Relaxed structures from a DFT study of the reaction O-H* + SiH3(NiPr2) → O-SiH3* + HNiPr2 (first ligand exchange) on Ge(100)-(2×1), with one OH and one H on each dimer, and every OH on the same side of the row

They can include metastable forms and reference structures, such as a clean host or a free molecule. Learned potentials proposed many of the starting structures, and made any amorphous part.

A slab (C6Ge56H41NO4Si), relaxed in r2SCAN+rVV10 with the first 32 atoms held:
109
Lattice="11.3135 0 0 0 11.3135 0 0 0 30" pbc="T T F"
H 3.679 0.85 6.012
H 9.329 0.845 6
H 4.81 1.982 6.005
H 10.466 1.981 6.005
H 0.845 3.673 6
H 6.507 3.678 6.011
H 1.98 4.81 6.005
H 7.639 4.811 6.005
H 3.673 6.502 6
H 9.335 6.507 6.012
H 4.809 7.637 6.005
H 10.467 7.639 6.005
H 0.85 9.335 6.012
H 6.502 9.33 6
H 1.982 10.467 6.005
H 7.637 10.466 6.005
Ge 2.828 0 6.94
Ge 8.485 0 6.94
Ge 0 2.828 6.94
Ge 5.657 2.828 6.94
Ge 2.828 5.657 6.94
Ge 8.485 5.657 6.94
Ge 0 8.485 6.94
Ge 5.657 8.485 6.94
Ge 1.414 1.414 8.354
Ge 7.071 1.414 8.354
Ge 4.243 4.243 8.354
Ge 9.899 4.243 8.354
Ge 1.414 7.071 8.354
Ge 7.071 7.071 8.354
Ge 4.243 9.899 8.354
Ge 9.899 9.899 8.354
Ge 11.288 0.018 9.762
Ge 8.497 2.798 9.761
Ge 2.81 2.852 9.761
Ge 0.026 5.649 9.76
Ge 5.633 5.675 9.761
Ge 2.836 8.459 9.761
Ge 8.467 8.51 9.762
Ge 5.689 11.3 9.758
Ge 4.264 1.43 11.086
Ge 7.057 4.226 11.091
Ge 9.918 7.095 11.097
Ge 1.394 9.884 11.098
Ge 1.418 4.253 11.246
Ge 4.231 7.064 11.247
Ge 9.884 1.398 11.254
Ge 7.083 9.911 11.254
Ge 8.521 5.624 12.406
Ge 2.868 11.282 12.401
Ge 5.644 2.842 12.508
Ge 11.287 8.514 12.529
Ge 11.309 2.826 12.669
Ge 2.821 5.662 12.729
Ge 5.652 8.491 12.672
Ge 8.485 11.308 12.757
Ge 1.509 1.322 13.878
Ge 7.165 6.986 13.888
Ge 6.986 1.487 14.049
Ge 9.84 4.305 13.992
Ge 1.337 7.152 14.037
Ge 4.178 9.965 13.995
Ge 4.283 4.182 14.085
Ge 9.95 9.844 14.15
Ge 3.3 2.253 15.249
Ge 6.241 5.169 15.208
Ge 5.11 0.511 15.28
Ge 7.98 3.361 15.268
Ge 10.801 6.145 15.278
Ge 8.971 7.868 15.271
Ge 2.332 9.008 15.28
Ge 0.617 10.848 15.26
H 5.431 0.115 16.729
H 8.354 3.068 16.731
H 11.151 5.738 16.717
H 2.742 8.656 16.719
O 0.523 0.396 16.828
H 9.242 0.374 16.756
O 6.053 5.945 16.84
O 2.705 2.619 16.899
O 8.327 8.102 16.938
H 1.984 2.001 17.104
H 7.581 7.494 17.07
H 7.662 0.749 17.446
H 11.04 8.965 17.365
H 5.619 5.373 17.482
H 8.261 10.405 17.495
C 8.558 0.139 17.574
H 0.006 11.284 17.561
C 11.203 8.727 18.42
H 11.056 7.652 18.54
H 0.926 8.965 18.669
C 9.199 0.45 18.923
H 9.529 1.497 18.895
H 9.226 9.281 18.935
N 10.436 10.966 19.14
C 10.23 9.501 19.3
H 0.579 1.777 19.466
H 7.343 0.986 19.889
H 1.594 10.952 20.034
C 8.182 0.309 20.055
Si 0.355 0.449 20.083
H 7.781 10.608 20.098
H 10.069 7.974 20.821
C 10.326 9.033 20.751
H 8.627 0.547 21.023
H 0.03 9.145 21.138
H 9.652 9.592 21.4
H 11.312 0.662 21.515

A slab (C6Ge56H41NO4Si), relaxed in r2SCAN+rVV10 with the first 32 atoms held:
109
Lattice="11.3135 0 0 0 11.3135 0 0 0 30" pbc="T T F"
H 3.679 0.85 6.012
H 9.329 0.845 6
H 4.81 1.982 6.005
H 10.466 1.981 6.005
H 0.845 3.673 6
H 6.507 3.678 6.011
H 1.98 4.81 6.005
H 7.639 4.811 6.005
H 3.673 6.502 6
H 9.335 6.507 6.012
H 4.809 7.637 6.005
H 10.467 7.639 6.005
H 0.85 9.335 6.012
H 6.502 9.33 6
H 1.982 10.467 6.005
H 7.637 10.466 6.005
Ge 2.828 0 6.94
Ge 8.485 0 6.94
Ge 0 2.828 6.94
Ge 5.657 2.828 6.94
Ge 2.828 5.657 6.94
Ge 8.485 5.657 6.94
Ge 0 8.485 6.94
Ge 5.657 8.485 6.94
Ge 1.414 1.414 8.354
Ge 7.071 1.414 8.354
Ge 4.243 4.243 8.354
Ge 9.899 4.243 8.354
Ge 1.414 7.071 8.354
Ge 7.071 7.071 8.354
Ge 4.243 9.899 8.354
Ge 9.899 9.899 8.354
Ge 11.288 0.019 9.763
Ge 8.497 2.798 9.76
Ge 2.81 2.853 9.76
Ge 0.027 5.647 9.759
Ge 5.633 5.675 9.762
Ge 2.837 8.459 9.76
Ge 8.467 8.51 9.761
Ge 5.688 11.301 9.758
Ge 4.263 1.431 11.086
Ge 7.057 4.225 11.091
Ge 9.918 7.092 11.094
Ge 1.396 9.886 11.096
Ge 1.417 4.251 11.247
Ge 4.229 7.063 11.247
Ge 9.884 1.402 11.254
Ge 7.083 9.912 11.251
Ge 8.523 5.622 12.405
Ge 2.866 11.285 12.402
Ge 5.644 2.841 12.51
Ge 11.292 8.51 12.522
Ge 11.308 2.827 12.674
Ge 2.819 5.66 12.73
Ge 5.653 8.491 12.666
Ge 8.485 11.31 12.753
Ge 1.508 1.323 13.885
Ge 7.164 6.985 13.879
Ge 9.841 4.31 13.999
Ge 1.334 7.149 14.038
Ge 4.183 9.967 13.989
Ge 6.989 1.487 14.05
Ge 4.283 4.182 14.087
Ge 9.955 9.843 14.133
Ge 6.242 5.171 15.206
Ge 5.113 0.51 15.278
Ge 3.303 2.252 15.253
Ge 7.978 3.361 15.268
Ge 10.789 6.159 15.286
Ge 8.958 7.886 15.262
Ge 2.34 9.005 15.269
Ge 0.616 10.841 15.258
H 5.432 0.117 16.729
H 8.34 3.072 16.734
H 11.14 5.756 16.727
H 2.757 8.659 16.708
O 0.521 0.354 16.845
O 6.058 5.953 16.837
H 9.166 10.858 16.843
O 2.718 2.609 16.909
O 8.283 8.159 16.91
H 7.55 7.536 17.047
H 2.006 1.982 17.121
H 5.669 5.365 17.492
H 0.32 8.941 17.546
H 0.025 11.212 17.571
H 7.583 11.175 17.552
H 8.883 1.054 17.723
C 8.657 11.299 17.703
H 10.27 8.121 18.318
C 11.273 8.517 18.487
H 0.613 7.681 18.745
H 8.909 9.555 18.878
C 9.091 10.624 18.997
N 10.556 10.791 19.208
H 10.475 2.106 19.28
C 11.294 9.562 19.597
H 1.29 0.997 19.694
H 1.022 9.881 19.731
Si 11.141 0.954 19.93
H 7.198 10.893 20.003
C 8.251 11.128 20.17
H 8.328 0.901 20.272
H 9.793 8.582 20.823
C 10.815 8.956 20.916
H 8.558 10.675 21.113
H 0.135 8.114 21.197
H 10.912 1.059 21.4
H 10.842 9.688 21.725

A slab (C6Ge56H41NO4Si), relaxed in r2SCAN+rVV10 with the first 32 atoms held:
109
Lattice="11.3135 0 0 0 11.3135 0 0 0 30" pbc="T T F"
H 3.679 0.85 6.012
H 9.329 0.845 6
H 4.81 1.982 6.005
H 10.466 1.981 6.005
H 0.845 3.673 6
H 6.507 3.678 6.011
H 1.98 4.81 6.005
H 7.639 4.811 6.005
H 3.673 6.502 6
H 9.335 6.507 6.012
H 4.809 7.637 6.005
H 10.467 7.639 6.005
H 0.85 9.335 6.012
H 6.502 9.33 6
H 1.982 10.467 6.005
H 7.637 10.466 6.005
Ge 2.828 0 6.94
Ge 8.485 0 6.94
Ge 0 2.828 6.94
Ge 5.657 2.828 6.94
Ge 2.828 5.657 6.94
Ge 8.485 5.657 6.94
Ge 0 8.485 6.94
Ge 5.657 8.485 6.94
Ge 1.414 1.414 8.354
Ge 7.071 1.414 8.354
Ge 4.243 4.243 8.354
Ge 9.899 4.243 8.354
Ge 1.414 7.071 8.354
Ge 7.071 7.071 8.354
Ge 4.243 9.899 8.354
Ge 9.899 9.899 8.354
Ge 11.288 0.018 9.763
Ge 8.498 2.796 9.758
Ge 2.81 2.853 9.762
Ge 0.025 5.651 9.761
Ge 5.633 5.676 9.761
Ge 2.836 8.458 9.759
Ge 8.466 8.51 9.764
Ge 5.69 11.3 9.758
Ge 4.265 1.429 11.085
Ge 7.058 4.224 11.088
Ge 9.919 7.098 11.101
Ge 1.394 9.882 11.096
Ge 1.417 4.254 11.246
Ge 4.23 7.066 11.246
Ge 9.882 1.399 11.253
Ge 7.081 9.912 11.256
Ge 8.525 5.618 12.403
Ge 2.873 11.273 12.396
Ge 5.643 2.845 12.506
Ge 11.287 8.521 12.536
Ge 11.309 2.824 12.667
Ge 2.819 5.667 12.727
Ge 5.648 8.492 12.674
Ge 8.484 11.31 12.758
Ge 1.51 1.314 13.862
Ge 7.165 6.982 13.875
Ge 6.983 1.489 14.047
Ge 9.843 4.302 13.998
Ge 1.336 7.155 14.039
Ge 4.176 9.966 14.007
Ge 4.283 4.188 14.081
Ge 9.947 9.851 14.162
Ge 3.293 2.258 15.232
Ge 6.242 5.171 15.205
Ge 5.107 0.521 15.282
Ge 7.977 3.36 15.268
Ge 10.8 6.149 15.28
Ge 8.966 7.864 15.261
Ge 2.326 9.009 15.293
Ge 0.618 10.858 15.272
H 5.43 0.14 16.735
H 9.22 0.443 16.71
H 8.342 3.066 16.734
H 11.142 5.763 16.728
H 2.723 8.655 16.736
O 0.579 0.453 16.817
O 6.06 5.951 16.837
O 2.664 2.604 16.872
O 8.3 8.08 16.919
H 7.858 10.644 16.937
H 1.942 1.971 17.031
H 7.576 7.446 17.049
C 8.531 0.021 17.447
H 5.665 5.368 17.493
H 0.067 0.119 17.606
H 7.929 0.836 17.853
H 9.709 9.682 18.047
H 9.964 1.899 18.366
C 9.266 10.558 18.531
N 10.423 0.005 19.094
H 1.064 1.836 19.054
H 7.581 9.35 19.077
C 10.248 1.459 19.329
C 8.288 10.017 19.572
C 0.258 2.09 19.741
H 0.022 8.981 19.677
H 0.154 3.176 19.754
H 8.172 1.53 20.015
H 1.576 10.811 19.956
Si 0.167 10.387 20.124
H 7.727 10.81 20.067
H 8.806 9.438 20.34
C 9.169 1.807 20.353
H 9.169 2.885 20.532
H 0.553 1.78 20.749
H 9.36 1.305 21.305
H 11.154 10.463 21.575

A slab (C6Ge56H41NO4Si), relaxed in r2SCAN+rVV10 with the first 32 atoms held:
109
Lattice="11.3135 0 0 0 11.3135 0 0 0 30" pbc="T T F"
H 3.678 0.85 6.012
H 9.329 0.845 6
H 4.81 1.982 6.005
H 10.466 1.981 6.005
H 0.845 3.673 6
H 6.507 3.678 6.011
H 1.98 4.81 6.005
H 7.639 4.81 6.005
H 3.673 6.502 6
H 9.335 6.507 6.012
H 4.809 7.638 6.005
H 10.467 7.639 6.005
H 0.85 9.335 6.012
H 6.502 9.33 6
H 1.982 10.467 6.005
H 7.637 10.466 6.005
Ge 2.828 0 6.94
Ge 8.485 0 6.94
Ge 0 2.828 6.94
Ge 5.657 2.828 6.94
Ge 2.828 5.657 6.94
Ge 8.485 5.657 6.94
Ge 0 8.485 6.94
Ge 5.657 8.485 6.94
Ge 1.414 1.414 8.354
Ge 7.071 1.414 8.354
Ge 4.243 4.243 8.354
Ge 9.899 4.243 8.354
Ge 1.414 7.071 8.354
Ge 7.071 7.071 8.354
Ge 4.243 9.899 8.354
Ge 9.899 9.899 8.354
Ge 11.289 0.017 9.761
Ge 8.498 2.797 9.759
Ge 2.81 2.853 9.76
Ge 0.026 5.648 9.759
Ge 5.633 5.675 9.761
Ge 2.837 8.459 9.76
Ge 8.467 8.51 9.762
Ge 5.689 11.3 9.757
Ge 4.264 1.43 11.084
Ge 7.057 4.226 11.089
Ge 9.919 7.095 11.095
Ge 1.395 9.884 11.096
Ge 1.418 4.252 11.245
Ge 4.231 7.064 11.246
Ge 9.884 1.398 11.252
Ge 7.083 9.911 11.253
Ge 8.522 5.624 12.402
Ge 2.869 11.282 12.399
Ge 5.644 2.842 12.505
Ge 11.288 8.514 12.527
Ge 11.31 2.824 12.667
Ge 2.821 5.662 12.727
Ge 5.654 8.491 12.67
Ge 8.486 11.308 12.755
Ge 1.511 1.322 13.876
Ge 7.167 6.985 13.883
Ge 6.987 1.488 14.046
Ge 9.841 4.304 13.987
Ge 1.338 7.151 14.034
Ge 4.18 9.966 13.993
Ge 4.284 4.182 14.082
Ge 9.952 9.844 14.148
Ge 3.301 2.254 15.247
Ge 6.242 5.169 15.205
Ge 5.113 0.511 15.278
Ge 7.982 3.361 15.264
Ge 10.802 6.144 15.273
Ge 8.971 7.868 15.268
Ge 2.336 9.006 15.276
Ge 0.62 10.847 15.258
H 5.438 0.113 16.726
H 8.357 3.07 16.727
H 11.152 5.732 16.711
H 2.748 8.654 16.714
O 0.527 0.391 16.829
H 9.247 0.388 16.781
O 6.05 5.947 16.836
O 2.706 2.622 16.896
O 8.323 8.102 16.933
H 1.989 2 17.104
H 7.576 7.495 17.062
H 11.041 8.959 17.34
H 7.672 0.754 17.49
H 5.623 5.372 17.479
H 8.269 10.408 17.506
C 8.568 0.141 17.601
H 0.016 11.271 17.561
C 11.206 8.702 18.39
H 11.051 7.626 18.492
H 0.932 8.928 18.639
C 9.22 0.428 18.95
H 9.555 1.472 18.937
H 9.234 9.258 18.922
N 10.454 10.934 19.147
C 10.242 9.467 19.286
H 0.607 1.733 19.501
H 7.376 0.964 19.94
H 1.62 10.893 20.017
C 8.209 0.273 20.086
Si 0.384 0.394 20.094
H 7.797 10.576 20.11
C 10.343 8.975 20.728
H 10.082 7.916 20.781
H 8.663 0.486 21.055
H 0.049 9.077 21.112
H 9.673 9.525 21.39
H 0.042 0.578 21.533

A slab (Ge56H24O4), relaxed in r2SCAN+rVV10 with the first 32 atoms held:
84
Lattice="11.3135 0 0 0 11.3135 0 0 0 30" pbc="T T F"
H 3.678 0.85 6.012
H 9.329 0.845 6
H 4.81 1.982 6.005
H 10.466 1.981 6.005
H 0.845 3.673 6
H 6.507 3.678 6.011
H 1.98 4.81 6.005
H 7.639 4.81 6.005
H 3.673 6.502 6
H 9.335 6.507 6.012
H 4.809 7.638 6.005
H 10.467 7.639 6.005
H 0.85 9.335 6.012
H 6.502 9.33 6
H 1.982 10.467 6.005
H 7.637 10.466 6.005
Ge 2.828 0 6.94
Ge 8.485 0 6.94
Ge 0 2.828 6.94
Ge 5.657 2.828 6.94
Ge 2.828 5.657 6.94
Ge 8.485 5.657 6.94
Ge 0 8.485 6.94
Ge 5.657 8.485 6.94
Ge 1.414 1.414 8.354
Ge 7.071 1.414 8.354
Ge 4.243 4.243 8.354
Ge 9.899 4.243 8.354
Ge 1.414 7.071 8.354
Ge 7.071 7.071 8.354
Ge 4.243 9.899 8.354
Ge 9.899 9.899 8.354
Ge 11.293 0.021 9.76
Ge 2.807 2.849 9.76
Ge 8.506 2.81 9.76
Ge 0.018 5.636 9.76
Ge 5.636 5.678 9.761
Ge 2.85 8.467 9.76
Ge 8.464 8.506 9.761
Ge 5.675 11.292 9.76
Ge 4.242 1.414 11.091
Ge 7.076 4.248 11.092
Ge 9.899 7.071 11.093
Ge 1.419 9.905 11.091
Ge 9.899 1.414 11.249
Ge 1.41 4.24 11.249
Ge 4.242 7.071 11.249
Ge 7.067 9.897 11.249
Ge 2.834 0 12.468
Ge 5.672 2.819 12.45
Ge 8.49 5.657 12.469
Ge 0.015 8.477 12.451
Ge 8.481 0 12.699
Ge 11.31 2.828 12.71
Ge 2.825 5.656 12.699
Ge 5.653 8.485 12.71
Ge 1.484 1.345 14.017
Ge 7.002 1.483 14.013
Ge 4.321 4.168 13.98
Ge 9.826 4.313 14.018
Ge 7.14 7.002 14.019
Ge 1.346 7.14 14.013
Ge 9.977 9.825 13.981
Ge 4.169 9.97 14.017
Ge 3.384 2.302 15.241
Ge 6.191 5.113 15.247
Ge 9.042 7.959 15.242
Ge 0.536 10.771 15.247
Ge 5.147 0.51 15.275
Ge 7.971 3.336 15.277
Ge 10.805 6.166 15.275
Ge 2.315 8.994 15.277
H 5.512 0.154 16.725
H 8.333 2.971 16.725
H 11.169 5.811 16.725
H 2.677 8.629 16.725
O 0.117 0.013 16.905
O 3.043 2.936 16.893
O 5.767 5.662 16.906
O 8.702 8.592 16.894
H 5.129 5.065 17.313
H 10.797 10.728 17.319
H 2.481 2.336 17.396
H 8.146 7.988 17.4

A slab (Ge56H26O4Si), relaxed in r2SCAN+rVV10 with the first 32 atoms held:
87
Lattice="11.3135 0 0 0 11.3135 0 0 0 30" pbc="T T F"
H 3.679 0.85 6.012
H 9.329 0.845 6
H 4.81 1.982 6.005
H 10.466 1.981 6.005
H 0.845 3.673 6
H 6.507 3.678 6.012
H 1.98 4.81 6.005
H 7.639 4.811 6.005
H 3.673 6.502 6
H 9.335 6.507 6.012
H 4.809 7.637 6.005
H 10.467 7.639 6.005
H 0.85 9.335 6.012
H 6.502 9.33 6
H 1.982 10.467 6.005
H 7.637 10.466 6.005
Ge 2.828 0 6.94
Ge 8.485 0 6.94
Ge 0 2.828 6.94
Ge 5.657 2.828 6.94
Ge 2.828 5.657 6.94
Ge 8.485 5.657 6.94
Ge 0 8.485 6.94
Ge 5.657 8.485 6.94
Ge 1.414 1.414 8.354
Ge 7.071 1.414 8.354
Ge 4.243 4.243 8.354
Ge 9.899 4.243 8.354
Ge 1.414 7.071 8.354
Ge 7.071 7.071 8.354
Ge 4.243 9.899 8.354
Ge 9.899 9.899 8.354
Ge 11.293 0.021 9.762
Ge 2.807 2.849 9.761
Ge 8.507 2.807 9.759
Ge 0.02 5.636 9.758
Ge 5.636 5.678 9.761
Ge 2.846 8.468 9.761
Ge 8.465 8.507 9.76
Ge 5.676 11.295 9.759
Ge 4.243 1.416 11.093
Ge 7.075 4.243 11.088
Ge 9.903 7.073 11.09
Ge 1.414 9.903 11.099
Ge 1.408 4.238 11.248
Ge 4.238 7.071 11.246
Ge 7.073 9.904 11.247
Ge 9.899 1.413 11.252
Ge 2.835 0.001 12.468
Ge 5.67 2.821 12.456
Ge 8.498 5.649 12.454
Ge 0.004 8.481 12.464
Ge 8.486 0.001 12.712
Ge 11.309 2.826 12.713
Ge 2.819 5.655 12.698
Ge 5.656 8.489 12.693
Ge 1.485 1.343 14.022
Ge 7.004 1.488 14.021
Ge 4.315 4.172 13.984
Ge 9.827 4.316 14.022
Ge 7.146 7.003 13.98
Ge 1.338 7.133 14.013
Ge 9.969 9.823 14.013
Ge 4.182 9.97 14.01
Ge 3.39 2.3 15.243
Ge 6.19 5.139 15.224
Ge 0.577 10.729 15.241
Ge 5.153 0.507 15.279
Ge 7.955 3.358 15.275
Ge 10.797 6.17 15.285
Ge 9.015 7.946 15.253
Ge 2.347 8.968 15.272
H 9.013 0.31 16.604
H 5.514 0.146 16.729
H 8.294 3.027 16.735
H 11.168 5.803 16.73
H 2.696 8.622 16.726
O 3.048 2.932 16.896
O 5.806 5.741 16.877
O 8.57 8.499 16.901
O 0.197 11.119 16.952
H 5.206 5.141 17.336
H 7.941 7.895 17.314
H 2.558 2.296 17.429
Si 10.129 0.417 17.588
H 10.332 1.858 17.899
H 9.782 11.008 18.831

A slab (Ge56H26O4Si), relaxed in r2SCAN+rVV10 with the first 32 atoms held:
87
Lattice="11.3135 0 0 0 11.3135 0 0 0 30" pbc="T T F"
H 3.679 0.85 6.012
H 9.329 0.845 6
H 4.81 1.982 6.005
H 10.466 1.981 6.005
H 0.845 3.673 6
H 6.507 3.678 6.012
H 1.98 4.81 6.005
H 7.639 4.811 6.005
H 3.673 6.502 6
H 9.335 6.507 6.012
H 4.809 7.637 6.005
H 10.467 7.639 6.005
H 0.85 9.335 6.012
H 6.502 9.33 6
H 1.982 10.467 6.005
H 7.637 10.466 6.005
Ge 2.828 0 6.94
Ge 8.485 0 6.94
Ge 0 2.828 6.94
Ge 5.657 2.828 6.94
Ge 2.828 5.657 6.94
Ge 8.485 5.657 6.94
Ge 0 8.485 6.94
Ge 5.657 8.485 6.94
Ge 1.414 1.414 8.354
Ge 7.071 1.414 8.354
Ge 4.243 4.243 8.354
Ge 9.899 4.243 8.354
Ge 1.414 7.071 8.354
Ge 7.071 7.071 8.354
Ge 4.243 9.899 8.354
Ge 9.899 9.899 8.354
Ge 11.293 0.021 9.763
Ge 2.806 2.849 9.761
Ge 8.507 2.805 9.759
Ge 0.02 5.636 9.757
Ge 5.636 5.677 9.761
Ge 2.844 8.468 9.761
Ge 8.466 8.507 9.761
Ge 5.678 11.295 9.758
Ge 4.246 1.417 11.091
Ge 7.075 4.241 11.088
Ge 9.904 7.072 11.09
Ge 1.412 9.902 11.101
Ge 1.404 4.237 11.249
Ge 4.236 7.071 11.245
Ge 7.076 9.907 11.247
Ge 9.899 1.413 11.255
Ge 2.839 0 12.463
Ge 5.67 2.823 12.458
Ge 8.503 5.643 12.451
Ge -0.001 8.482 12.47
Ge 8.489 0.002 12.719
Ge 11.307 2.826 12.717
Ge 2.816 5.654 12.695
Ge 5.659 8.49 12.686
Ge 1.489 1.34 14.014
Ge 7.003 1.491 14.025
Ge 4.309 4.174 13.986
Ge 9.824 4.314 14.032
Ge 7.151 7.005 13.964
Ge 1.334 7.128 14.013
Ge 9.97 9.824 14.029
Ge 4.187 9.97 14.005
Ge 3.387 2.297 15.243
Ge 6.184 5.154 15.215
Ge 0.602 10.717 15.234
Ge 5.151 0.506 15.279
Ge 7.941 3.369 15.277
Ge 10.792 6.171 15.292
Ge 9.005 7.944 15.26
Ge 2.36 8.954 15.268
H 9.084 0.528 16.622
H 5.511 0.143 16.728
H 8.25 3.056 16.749
H 11.167 5.804 16.736
H 2.706 8.616 16.724
H 10.728 2.262 16.945
O 3.046 2.925 16.897
O 5.818 5.776 16.865
O 8.518 8.46 16.907
O 0.227 11.15 16.942
Si 10.34 0.877 17.344
H 5.23 5.181 17.344
H 7.856 7.861 17.271
H 2.575 2.279 17.435
H 10.121 0.829 18.806

A slab (Ge56H26O4Si), relaxed in r2SCAN+rVV10 with the first 32 atoms held:
87
Lattice="11.3135 0 0 0 11.3135 0 0 0 30" pbc="T T F"
H 3.678 0.85 6.012
H 9.329 0.845 6
H 4.81 1.982 6.005
H 10.466 1.981 6.005
H 0.845 3.673 6
H 6.507 3.678 6.011
H 1.98 4.81 6.005
H 7.639 4.81 6.005
H 3.673 6.502 6
H 9.335 6.507 6.012
H 4.809 7.638 6.005
H 10.467 7.639 6.005
H 0.85 9.335 6.012
H 6.502 9.33 6
H 1.982 10.467 6.005
H 7.637 10.466 6.005
Ge 2.828 0 6.94
Ge 8.485 0 6.94
Ge 0 2.828 6.94
Ge 5.657 2.828 6.94
Ge 2.828 5.657 6.94
Ge 8.485 5.657 6.94
Ge 0 8.485 6.94
Ge 5.657 8.485 6.94
Ge 1.414 1.414 8.354
Ge 7.071 1.414 8.354
Ge 4.243 4.243 8.354
Ge 9.899 4.243 8.354
Ge 1.414 7.071 8.354
Ge 7.071 7.071 8.354
Ge 4.243 9.899 8.354
Ge 9.899 9.899 8.354
Ge 11.292 0.021 9.762
Ge 2.807 2.849 9.76
Ge 8.507 2.806 9.759
Ge 0.021 5.637 9.758
Ge 5.635 5.678 9.76
Ge 2.846 8.467 9.76
Ge 8.464 8.507 9.76
Ge 5.677 11.295 9.759
Ge 4.244 1.417 11.092
Ge 7.073 4.241 11.087
Ge 9.904 7.074 11.088
Ge 1.414 9.903 11.097
Ge 1.409 4.239 11.248
Ge 4.238 7.071 11.246
Ge 7.073 9.904 11.248
Ge 9.898 1.412 11.252
Ge 8.499 5.647 12.448
Ge 2.837 -0.001 12.464
Ge 5.669 2.823 12.458
Ge 0.003 8.483 12.465
Ge 8.485 0.001 12.712
Ge 11.31 2.827 12.709
Ge 2.821 5.656 12.7
Ge 5.655 8.488 12.693
Ge 1.487 1.343 14.013
Ge 7.003 1.488 14.02
Ge 4.314 4.173 13.991
Ge 9.827 4.315 14.015
Ge 7.148 7 13.972
Ge 1.338 7.135 14.013
Ge 9.966 9.823 14.016
Ge 4.18 9.971 14.01
Ge 3.384 2.297 15.244
Ge 6.197 5.139 15.225
Ge 9.012 7.94 15.249
Ge 0.573 10.739 15.24
Ge 5.152 0.508 15.278
Ge 7.962 3.355 15.272
Ge 10.797 6.167 15.281
Ge 2.342 8.973 15.272
H 8.993 0.253 16.637
H 5.515 0.144 16.726
H 8.31 3.018 16.729
H 11.167 5.795 16.725
H 2.694 8.624 16.724
O 3.027 2.917 16.897
O 5.828 5.757 16.876
O 8.555 8.48 16.899
O 0.202 11.163 16.944
H 7.918 7.875 17.298
H 2.508 2.286 17.409
H 5.235 5.163 17.35
Si 10.105 0.333 17.628
H 10.242 1.749 18.061
H 9.793 10.806 18.805

A slab (Ge56H26O4Si), relaxed in r2SCAN+rVV10 with the first 32 atoms held:
87
Lattice="11.3135 0 0 0 11.3135 0 0 0 30" pbc="T T F"
H 3.679 0.85 6.012
H 9.329 0.845 6
H 4.81 1.982 6.005
H 10.466 1.981 6.005
H 0.845 3.673 6
H 6.507 3.678 6.012
H 1.98 4.81 6.005
H 7.639 4.811 6.005
H 3.673 6.502 6
H 9.335 6.507 6.012
H 4.809 7.637 6.005
H 10.467 7.639 6.005
H 0.85 9.335 6.012
H 6.502 9.33 6
H 1.982 10.467 6.005
H 7.637 10.466 6.005
Ge 2.828 0 6.94
Ge 8.485 0 6.94
Ge 0 2.828 6.94
Ge 5.657 2.828 6.94
Ge 2.828 5.657 6.94
Ge 8.485 5.657 6.94
Ge 0 8.485 6.94
Ge 5.657 8.485 6.94
Ge 1.414 1.414 8.354
Ge 7.071 1.414 8.354
Ge 4.243 4.243 8.354
Ge 9.899 4.243 8.354
Ge 1.414 7.071 8.354
Ge 7.071 7.071 8.354
Ge 4.243 9.899 8.354
Ge 9.899 9.899 8.354
Ge 11.293 0.02 9.762
Ge 8.505 2.803 9.759
Ge 2.807 2.85 9.76
Ge 0.023 5.639 9.759
Ge 5.635 5.678 9.76
Ge 2.843 8.466 9.762
Ge 8.466 8.506 9.76
Ge 5.679 11.296 9.76
Ge 4.246 1.42 11.091
Ge 7.072 4.239 11.086
Ge 9.907 7.077 11.091
Ge 1.41 9.9 11.101
Ge 1.414 4.244 11.248
Ge 4.234 7.068 11.248
Ge 7.075 9.902 11.248
Ge 9.897 1.41 11.252
Ge 8.505 5.642 12.441
Ge 5.663 2.829 12.464
Ge 11.31 8.487 12.48
Ge 2.841 11.309 12.456
Ge 11.309 2.832 12.7
Ge 2.822 5.656 12.713
Ge 5.654 8.485 12.689
Ge 8.485 11.311 12.716
Ge 1.494 1.35 13.99
Ge 6.999 1.486 14.014
Ge 4.314 4.174 14.014
Ge 9.831 4.316 14.016
Ge 7.151 6.992 13.954
Ge 1.332 7.135 14.023
Ge 9.96 9.827 14.042
Ge 4.182 9.97 14.008
Ge 3.378 2.288 15.248
Ge 6.216 5.137 15.227
Ge 0.574 10.775 15.234
Ge 5.15 0.508 15.277
Ge 7.973 3.341 15.272
Ge 10.789 6.17 15.292
Ge 8.993 7.933 15.257
Ge 2.335 8.984 15.266
H 5.518 0.147 16.724
H 8.332 2.988 16.723
H 11.153 5.797 16.736
H 2.699 8.646 16.721
O 2.98 2.852 16.91
O 5.886 5.798 16.871
O 8.474 8.434 16.899
O 0.22 11.312 16.914
H 7.807 7.825 17.24
H 2.42 2.214 17.366
H 5.357 5.195 17.405
H 11.286 8.945 17.9
Si 0.127 10.379 18.264
H 1.377 10.528 19.056
H 10.292 10.826 19.084
